Relaxed structures: P21/m HfTe3(001) on Fm-3m TiN(100)

3 cells of HfTe3(001) on 8 of TiN(100), with [100] along [011]; the film is strained by +1.5% and +1.4% in the plane and −0.6% along its normal. The learned potential PET-MAD placed the film on the substrate, for up to three pairs of terminations. DFT then relaxed up to 6 Å on each side of the interface, with the rest of the substrate held and the rest of the film rigid, and the same atoms of each slab alone.

The interface (12 Hf, 48 N, 36 Te and 48 Ti atoms), relaxed in r2SCAN+rVV10:
144
Lattice="5.9858 0 0 0 11.9716 0 0 0 43.2" pbc="T T F"
N 0.001 0 6.544
N 2.994 0 6.544
N 0.001 2.993 6.544
N 2.994 2.993 6.544
N 0.001 5.985 6.544
N 2.994 5.985 6.544
N 0.001 8.978 6.544
N 2.994 8.978 6.544
Ti 1.496 1.494 6.726
Ti 4.489 1.494 6.726
Ti 1.496 4.487 6.726
Ti 4.489 4.487 6.726
Ti 1.496 7.48 6.726
Ti 4.489 7.48 6.726
Ti 1.496 10.473 6.726
Ti 4.489 10.473 6.726
N 1.496 1.495 8.707
N 4.489 1.495 8.707
Ti 2.991 2.991 8.727
Ti 5.984 2.991 8.727
N 1.496 4.488 8.707
N 4.489 4.488 8.707
Ti 2.991 5.984 8.727
Ti 5.984 5.984 8.727
N 1.496 7.48 8.707
N 4.489 7.48 8.707
Ti 2.991 8.977 8.727
Ti 5.984 8.977 8.727
N 1.496 10.473 8.707
N 4.489 10.473 8.707
Ti 2.991 11.97 8.727
Ti 5.984 11.97 8.727
Ti 1.494 1.496 10.807
Ti 4.487 1.496 10.807
N -0.001 2.992 10.837
N 2.992 2.992 10.837
Ti 1.494 4.489 10.807
Ti 4.487 4.489 10.807
N -0.001 5.984 10.837
N 2.992 5.984 10.837
Ti 1.494 7.482 10.807
Ti 4.487 7.482 10.807
N -0.001 8.977 10.837
N 2.992 8.977 10.837
Ti 1.494 10.475 10.807
Ti 4.487 10.475 10.807
N -0.001 11.97 10.837
N 2.992 11.97 10.837
N 1.495 1.499 12.925
N 4.487 1.499 12.924
N 1.495 4.486 12.925
N 4.487 4.485 12.924
N 1.495 7.48 12.905
N 4.488 7.478 12.905
N 1.495 10.476 12.905
N 4.487 10.478 12.904
Ti 0 0.004 12.961
Ti 2.989 0.004 12.961
Ti 0.001 2.992 12.972
Ti 2.989 2.992 12.972
Ti 0 5.98 12.961
Ti 2.989 5.98 12.961
Ti 2.99 8.978 12.95
Ti 5.985 8.978 12.95
Ti 1.494 7.466 15.015
Ti 4.487 7.467 15.015
N 2.99 8.978 15.05
N 5.985 8.978 15.05
Ti 1.494 10.49 15.015
Ti 4.487 10.488 15.015
N 2.991 0.007 15.074
N 5.984 0.007 15.074
Ti 1.494 1.5 15.061
Ti 4.487 1.499 15.061
N 2.992 2.992 15.089
N 5.983 2.992 15.089
Ti 1.494 4.484 15.062
Ti 4.488 4.485 15.062
N 2.991 5.977 15.074
N 5.984 5.978 15.074
Ti 2.994 8.978 17.037
Ti 5.982 8.978 17.037
Ti 2.994 6.012 17.118
Ti 5.981 6.013 17.118
N 1.495 7.504 17.097
N 4.487 7.505 17.084
N 1.495 10.452 17.097
N 4.487 10.451 17.084
Ti 2.994 11.943 17.118
Ti 5.981 11.944 17.117
N 1.495 1.479 17.181
N 4.487 1.476 17.166
Ti 2.993 2.991 17.154
Ti 5.982 2.993 17.154
N 1.495 4.505 17.181
N 4.487 4.508 17.166
Te 2.996 6.901 20.029
Te 5.982 6.901 20.027
Te 5.981 11.05 20.026
Te 2.996 11.05 20.028
Te 2.999 2.989 20.081
Te 5.978 2.989 20.079
Hf 4.49 8.976 21.578
Hf 4.49 1.003 21.678
Hf 4.49 4.976 21.678
Te 1.489 0.997 22.837
Te 1.49 4.982 22.837
Te 1.49 8.976 22.779
Te 4.487 2.989 23.815
Te 4.488 7.008 23.773
Te 4.486 10.943 23.774
Hf 1.488 2.989 24.951
Hf 1.488 6.979 24.951
Hf 1.488 10.97 24.951
Te 0.094 1.041 26.633
Te 2.915 0.952 26.582
Te 2.915 4.943 26.582
Te 0.094 5.032 26.633
Te 2.915 8.933 26.582
Te 0.094 9.022 26.633
Te 1.642 3.021 30.041
Te 4.447 2.96 29.971
Te 1.642 7.012 30.041
Te 4.447 6.95 29.971
Te 4.447 10.941 29.971
Te 1.642 11.003 30.041
Hf 3.066 0.992 31.667
Hf 3.066 4.982 31.667
Hf 3.066 8.973 31.667
Te 0.06 0.997 32.793
Te 0.06 4.988 32.793
Te 0.06 8.978 32.793
Te 3.059 2.989 33.828
Te 3.059 6.979 33.828
Te 3.059 10.97 33.828
Hf 0.056 2.99 34.953
Hf 0.056 6.98 34.953
Hf 0.056 10.971 34.953
Te 1.47 0.988 36.606
Te 4.649 1.004 36.626
Te 1.47 4.978 36.606
Te 4.649 4.995 36.626
Te 1.47 8.969 36.606
Te 4.649 8.985 36.626

The strained slab of P21/m HfTe3(001) alone (12 Hf and 36 Te atoms), relaxed in r2SCAN+rVV10:
48
Lattice="5.9858 0 0 0 11.9716 0 0 0 30.24" pbc="T T F"
Te 3.092 2.987 6.799
Te 5.858 2.992 6.79
Te 3.094 6.978 6.798
Te 5.858 6.983 6.791
Te 3.093 10.968 6.799
Te 5.857 10.973 6.79
Hf 4.479 0.994 8.49
Hf 4.479 4.985 8.49
Hf 4.479 8.975 8.491
Te 1.48 0.994 9.606
Te 1.48 4.984 9.605
Te 1.48 8.975 9.605
Te 4.479 2.99 10.631
Te 4.479 6.98 10.631
Te 4.479 10.971 10.631
Hf 1.479 2.988 11.759
Hf 1.479 6.978 11.759
Hf 1.479 10.969 11.759
Te 0.085 1.04 13.441
Te 2.906 0.951 13.389
Te 2.906 4.942 13.389
Te 0.085 5.031 13.441
Te 2.906 8.932 13.389
Te 0.085 9.021 13.441
Te 1.633 3.02 16.849
Te 4.438 2.959 16.779
Te 4.438 6.949 16.779
Te 1.633 7.011 16.849
Te 4.438 10.94 16.779
Te 1.633 11.002 16.849
Hf 3.056 0.991 18.475
Hf 3.056 4.981 18.475
Hf 3.056 8.972 18.475
Te 0.051 0.996 19.601
Te 0.051 4.987 19.601
Te 0.051 8.977 19.601
Te 3.05 2.987 20.636
Te 3.05 6.978 20.636
Te 3.05 10.969 20.636
Hf 0.047 2.989 21.761
Hf 0.047 6.979 21.761
Hf 0.047 10.97 21.761
Te 1.461 0.987 23.414
Te 4.64 1.003 23.433
Te 1.461 4.977 23.414
Te 4.64 4.994 23.433
Te 1.461 8.968 23.414
Te 4.64 8.984 23.433
